Relaxed structures: Fm-3m NaCl(100) on R-3m RbHoS2(10-11)

8 cells of NaCl(100) on 4 of RbHoS2(10-11), with [01-1] along [01-1-1]; the film is strained by +1.3% and −0.9% in the plane and +0.2% along its normal. The learned potential PET-MAD placed the film on the substrate, for up to three pairs of terminations. DFT then relaxed up to 6 Å on each side of the interface, with the rest of the substrate held and the rest of the film rigid, and the same atoms of each slab alone.

The interface (56 Cl, 24 Ho, 56 Na, 24 Rb and 48 S atoms), relaxed in r2SCAN+rVV10:
208
Lattice="-2.0112 7.693 0 -14.0786 -7.693 0 0 0 53.76" pbc="T T F"
Rb -12.093 -2.888 6.89
Rb -6.059 4.804 6.89
S -14.047 -0.588 7.876
S -10.087 -0.648 7.916
S -6.002 -0.588 7.876
S -2.042 -0.648 7.916
Ho -14.091 -7.006 8.986
Ho -12.056 0.748 9.029
Ho -8.057 0.687 8.986
Ho -4.011 0.748 9.029
S -12.084 -5.156 9.702
S -6.051 2.537 9.702
S -10.04 2.476 9.765
S -1.995 2.476 9.765
Rb -14.127 -2.714 10.428
Rb -6.083 -2.714 10.428
Rb -10.006 -2.732 10.454
Rb -3.972 4.961 10.454
S -12.078 -0.223 11.481
S -8.033 -0.219 11.471
S -4.033 -0.223 11.481
S -1.999 7.474 11.471
Ho -12.069 -6.191 12.318
Ho -10.053 1.481 12.328
Ho -6.035 1.502 12.318
Ho -2.008 1.481 12.328
S -14.079 -4.59 13.265
S -10.056 -4.59 13.265
S -8.045 3.103 13.265
S -4.023 3.103 13.265
Rb -12.067 -2.103 14.06
Rb -8.045 -2.103 14.06
Rb -4.022 -2.103 14.06
Rb -2.011 5.59 14.06
S -14.079 0.383 14.855
S -10.056 0.383 14.855
S -6.034 0.383 14.855
S -2.011 0.383 14.855
Ho -14.079 -5.687 15.782
Ho -12.067 2.006 15.782
Ho -8.045 2.006 15.782
Ho -4.023 2.006 15.782
S -12.067 -4.064 16.709
S -8.045 -4.064 16.709
S -6.034 3.629 16.709
S -2.011 3.629 16.709
Rb -14.079 -1.577 17.504
Rb -10.056 -1.577 17.504
Rb -6.034 -1.577 17.504
Rb -4.023 6.116 17.504
S -14.079 -6.784 18.299
S -12.067 0.909 18.299
S -8.045 0.909 18.299
S -4.022 0.909 18.299
Ho -12.067 -5.161 19.226
Ho -10.056 2.532 19.226
Ho -6.034 2.532 19.226
Ho -2.011 2.532 19.226
S -14.079 -3.538 20.153
S -10.056 -3.538 20.153
S -8.045 4.155 20.153
S -4.023 4.155 20.153
Rb -12.067 -1.052 20.948
Rb -8.045 -1.052 20.948
Rb -4.023 -1.052 20.948
Rb -2.011 6.641 20.948
S -12.067 -6.258 21.743
S -10.056 1.435 21.743
S -6.034 1.435 21.743
S -2.011 1.435 21.743
Ho -8.051 3.038 22.639
Ho -4.009 3.026 22.649
Ho -14.064 -4.643 22.692
Ho -10.082 -4.629 22.652
S -8.043 -2.952 23.494
S -6.029 4.732 23.525
S -12.071 -2.985 23.588
S -2.017 4.685 23.572
Rb -10.025 -0.455 24.43
Rb -14.124 -0.474 24.467
Rb -6.124 -0.468 24.515
Rb -1.904 -0.51 24.536
S -14.059 -5.687 25.237
S -4.028 1.942 25.177
S -8.094 2.03 25.191
S -12.041 2.056 25.187
Ho -8.05 -3.868 25.933
Ho -6.063 3.688 25.906
Ho -1.985 3.683 26.027
Ho -12.065 -3.98 26.12
S -14.103 -2.492 26.991
S -10.039 -2.455 26.972
S -6.017 -2.607 27.076
S -4.064 4.95 27.075
Rb -11.996 -0.002 27.541
Rb -3.887 -0.19 27.641
Cl -11.815 -4.996 28.89
Cl -1.808 2.259 29.297
Na -6.957 -1.256 29.61
Na -14.583 -2.9 29.653
Na -4.151 3.953 29.723
Na -10.513 -2.224 29.771
Na -13.437 -6.904 29.887
Cl -9.315 0.376 29.923
Cl -5.49 1.404 29.952
Na -7.83 2.926 30.012
Cl -8.262 -3.612 30.22
Cl -4.431 -2.291 30.287
Cl -12.989 -0.707 30.321
Cl -2.752 6.267 30.259
Na -11.618 1.771 30.351
Na -3.005 0.041 30.517
Cl -13.42 -6.74 32.812
Cl -14.397 -3.032 32.844
Na -9.237 0.346 32.792
Na -5.536 1.364 32.84
Na -8.216 -3.432 32.928
Cl -10.646 -2.075 32.858
Cl -6.872 -1.035 32.907
Cl -7.884 2.777 32.895
Cl -4.084 3.737 32.866
Na -6.505 5.202 32.946
Na -2.696 6.141 32.93
Na -12.03 -4.401 33.022
Na -13.04 -0.619 32.967
Cl -11.688 1.824 32.99
Na -1.726 2.371 32.988
Cl -3.076 -0.012 33.072
Na -13.407 -6.82 35.714
Cl -12.024 -4.416 35.714
Cl -8.253 -3.454 35.714
Na -14.413 -2.974 35.714
Na -10.642 -2.012 35.714
Na -6.871 -1.051 35.714
Cl -13.03 -0.57 35.714
Na -3.1 -0.089 35.714
Cl -9.259 0.392 35.714
Cl -5.488 1.354 35.714
Na -11.647 1.834 35.714
Cl -1.717 2.315 35.714
Na -7.876 2.796 35.714
Na -4.105 3.758 35.714
Cl -6.494 5.2 35.714
Cl -2.722 6.162 35.714
Cl -13.407 -6.82 38.495
Na -12.024 -4.416 38.495
Na -8.253 -3.454 38.495
Cl -14.413 -2.974 38.495
Cl -10.642 -2.012 38.495
Cl -6.871 -1.051 38.495
Na -13.03 -0.57 38.495
Cl -3.1 -0.089 38.495
Na -9.259 0.392 38.495
Na -5.488 1.354 38.495
Cl -11.647 1.834 38.495
Na -1.717 2.315 38.495
Cl -7.876 2.796 38.495
Cl -4.105 3.758 38.495
Na -6.494 5.2 38.495
Na -2.722 6.162 38.495
Na -13.407 -6.82 41.275
Cl -12.024 -4.416 41.275
Cl -8.253 -3.454 41.275
Na -14.413 -2.974 41.275
Na -10.642 -2.012 41.275
Na -6.871 -1.051 41.275
Cl -13.03 -0.57 41.275
Na -3.1 -0.089 41.275
Cl -9.259 0.392 41.275
Cl -5.488 1.354 41.275
Na -11.647 1.834 41.275
Cl -1.717 2.315 41.275
Na -7.876 2.796 41.275
Na -4.105 3.758 41.275
Cl -6.494 5.2 41.275
Cl -2.722 6.162 41.275
Cl -13.404 -6.821 44.043
Cl -14.41 -2.975 44.043
Cl -10.639 -2.013 44.043
Cl -6.868 -1.051 44.043
Cl -3.097 -0.09 44.043
Cl -11.645 1.834 44.043
Cl -7.873 2.795 44.043
Cl -4.102 3.757 44.043
Na -12.012 -4.412 44.072
Na -8.241 -3.451 44.072
Na -13.018 -0.566 44.072
Na -9.247 0.396 44.072
Na -5.476 1.357 44.072
Na -1.704 2.319 44.072
Na -6.481 5.204 44.072
Na -2.71 6.166 44.072
Na -13.402 -6.822 46.78
Na -14.408 -2.976 46.78
Na -10.637 -2.014 46.78
Na -6.866 -1.053 46.78
Na -3.094 -0.091 46.78
Na -11.642 1.832 46.78
Na -7.871 2.794 46.78
Na -4.1 3.756 46.78
Cl -12.021 -4.42 46.887
Cl -8.249 -3.458 46.887
Cl -13.026 -0.573 46.887
Cl -9.255 0.389 46.887
Cl -5.484 1.35 46.887
Cl -1.713 2.312 46.887
Cl -6.49 5.197 46.887
Cl -2.719 6.158 46.887

The slab of R-3m RbHoS2(10-11) alone (24 Ho, 24 Rb and 48 S atoms), relaxed in r2SCAN+rVV10:
96
Lattice="-2.0112 7.693 0 -14.0786 -7.693 0 0 0 34.56" pbc="T T F"
Rb -12.093 -2.888 6.655
Rb -6.059 4.804 6.655
S -14.047 -0.588 7.641
S -6.002 -0.588 7.641
S -10.087 -0.648 7.681
S -2.042 -0.648 7.681
Ho -14.091 -7.006 8.751
Ho -12.056 0.748 8.794
Ho -8.057 0.687 8.751
Ho -4.011 0.748 8.794
S -12.084 -5.156 9.467
S -10.04 2.476 9.53
S -6.051 2.537 9.467
S -1.995 2.476 9.53
Rb -14.127 -2.714 10.194
Rb -10.006 -2.732 10.219
Rb -6.083 -2.714 10.194
Rb -3.972 4.961 10.219
S -12.078 -0.223 11.246
S -8.033 -0.219 11.236
S -4.033 -0.223 11.246
S -1.999 7.474 11.236
Ho -12.069 -6.191 12.083
Ho -10.053 1.481 12.093
Ho -6.035 1.502 12.083
Ho -2.008 1.481 12.093
S -14.079 -4.59 13.031
S -10.056 -4.59 13.031
S -8.045 3.103 13.031
S -4.023 3.103 13.031
Rb -12.067 -2.103 13.826
Rb -8.045 -2.103 13.826
Rb -4.022 -2.103 13.826
Rb -2.011 5.59 13.826
S -14.079 0.383 14.621
S -10.056 0.383 14.621
S -6.034 0.383 14.621
S -2.011 0.383 14.621
Ho -14.079 -5.687 15.547
Ho -12.067 2.006 15.547
Ho -8.045 2.006 15.547
Ho -4.023 2.006 15.547
S -12.067 -4.064 16.474
S -8.045 -4.064 16.474
S -6.034 3.629 16.474
S -2.011 3.629 16.474
Rb -14.079 -1.577 17.269
Rb -10.056 -1.577 17.269
Rb -6.034 -1.577 17.269
Rb -4.023 6.116 17.269
S -14.079 -6.784 18.064
S -12.067 0.909 18.064
S -8.045 0.909 18.064
S -4.022 0.909 18.064
Ho -12.067 -5.161 18.991
Ho -10.056 2.532 18.991
Ho -6.034 2.532 18.991
Ho -2.011 2.532 18.991
S -14.079 -3.538 19.918
S -10.056 -3.538 19.918
S -8.045 4.155 19.918
S -4.023 4.155 19.918
Rb -12.067 -1.052 20.713
Rb -8.045 -1.052 20.713
Rb -4.023 -1.052 20.713
Rb -2.011 6.641 20.713
S -12.067 -6.258 21.508
S -10.056 1.435 21.508
S -6.034 1.435 21.508
S -2.011 1.435 21.508
Ho -10.055 -4.662 22.429
Ho -14.08 -4.644 22.427
Ho -8.047 3.049 22.426
Ho -4.02 3.031 22.429
S -12.055 -2.951 23.275
S -8.057 -2.955 23.284
S -6.021 4.742 23.274
S -2.022 4.738 23.284
Rb -14.127 -0.436 24.305
Rb -10.005 -0.448 24.324
Rb -6.084 -0.433 24.297
Rb -1.964 -0.447 24.318
S -14.095 -5.63 24.972
S -12.053 1.999 25.04
S -4.009 1.999 25.039
S -8.06 2.064 24.973
Ho -12.077 -3.915 25.7
Ho -8.033 -3.863 25.736
Ho -6.044 3.78 25.699
Ho -2 3.829 25.736
S -14.049 -2.554 26.82
S -10.085 -2.594 26.845
S -6.004 -2.547 26.815
S -4.05 5.101 26.843
Rb -12.054 -0.299 27.873
Rb -4.005 -0.298 27.873

The strained slab of Fm-3m NaCl(100) alone (56 Cl and 56 Na atoms), relaxed in r2SCAN+rVV10:
112
Lattice="-2.0112 7.693 0 -14.0786 -7.693 0 0 0 30.24" pbc="T T F"
Cl -12.033 -4.418 6.73
Cl -8.263 -3.453 6.732
Cl -13.036 -0.572 6.734
Cl -9.269 0.394 6.731
Cl -5.497 1.354 6.73
Cl -1.725 2.311 6.733
Cl -6.502 5.2 6.733
Cl -2.73 6.157 6.733
Na -13.412 -6.822 6.839
Na -14.423 -2.977 6.84
Na -10.649 -2.013 6.836
Na -6.878 -1.052 6.841
Na -3.103 -0.091 6.842
Na -11.656 1.835 6.84
Na -7.886 2.798 6.835
Na -4.114 3.755 6.838
Na -12.034 -4.414 9.53
Na -8.261 -3.453 9.534
Na -13.037 -0.567 9.539
Na -9.265 0.392 9.533
Na -5.502 1.356 9.532
Na -1.727 2.313 9.536
Na -6.503 5.2 9.536
Na -2.732 6.161 9.533
Cl -13.416 -6.821 9.568
Cl -14.423 -2.974 9.57
Cl -10.65 -2.011 9.569
Cl -6.882 -1.048 9.569
Cl -3.111 -0.088 9.569
Cl -11.656 1.837 9.571
Cl -7.884 2.797 9.569
Cl -4.115 3.758 9.571
Na -13.416 -6.815 12.338
Cl -12.033 -4.411 12.338
Cl -8.262 -3.45 12.338
Na -14.422 -2.969 12.338
Na -10.651 -2.007 12.338
Na -6.88 -1.046 12.338
Cl -13.039 -0.565 12.338
Na -3.109 -0.084 12.338
Cl -9.268 0.397 12.338
Cl -5.497 1.358 12.338
Na -11.656 1.839 12.338
Cl -1.726 2.32 12.338
Na -7.885 2.801 12.338
Na -4.114 3.762 12.338
Cl -6.503 5.205 12.338
Cl -2.731 6.167 12.338
Cl -13.416 -6.815 15.119
Na -12.033 -4.411 15.119
Na -8.262 -3.45 15.119
Cl -14.422 -2.969 15.119
Cl -10.651 -2.007 15.119
Cl -6.88 -1.046 15.119
Na -13.039 -0.565 15.119
Cl -3.109 -0.084 15.119
Na -9.268 0.397 15.119
Na -5.497 1.358 15.119
Cl -11.656 1.839 15.119
Na -1.726 2.32 15.119
Cl -7.885 2.801 15.119
Cl -4.114 3.762 15.119
Na -6.503 5.205 15.119
Na -2.731 6.167 15.119
Na -13.416 -6.815 17.899
Cl -12.033 -4.411 17.899
Cl -8.262 -3.45 17.899
Na -14.422 -2.969 17.899
Na -10.651 -2.007 17.899
Na -6.88 -1.046 17.899
Cl -13.039 -0.565 17.899
Na -3.109 -0.084 17.899
Cl -9.268 0.397 17.899
Cl -5.497 1.358 17.899
Na -11.656 1.839 17.899
Cl -1.726 2.32 17.899
Na -7.885 2.801 17.899
Na -4.114 3.762 17.899
Cl -6.503 5.205 17.899
Cl -2.731 6.167 17.899
Cl -13.413 -6.816 20.667
Na -12.021 -4.408 20.696
Na -8.25 -3.446 20.696
Cl -14.419 -2.97 20.667
Cl -10.648 -2.008 20.667
Cl -6.877 -1.047 20.667
Na -13.027 -0.561 20.696
Cl -3.106 -0.085 20.667
Na -9.256 0.401 20.696
Na -5.485 1.362 20.696
Cl -11.654 1.838 20.667
Na -1.713 2.324 20.696
Cl -7.882 2.8 20.667
Cl -4.111 3.761 20.667
Na -6.49 5.209 20.696
Na -2.719 6.17 20.696
Na -13.411 -6.817 23.404
Na -14.417 -2.971 23.404
Na -10.646 -2.009 23.404
Na -6.875 -1.048 23.404
Na -3.103 -0.086 23.404
Na -11.651 1.837 23.404
Na -7.88 2.799 23.404
Na -4.109 3.76 23.404
Cl -12.03 -4.415 23.511
Cl -8.258 -3.453 23.511
Cl -13.035 -0.568 23.511
Cl -9.264 0.393 23.511
Cl -5.493 1.355 23.511
Cl -1.722 2.317 23.511
Cl -6.499 5.201 23.511
Cl -2.728 6.163 23.511
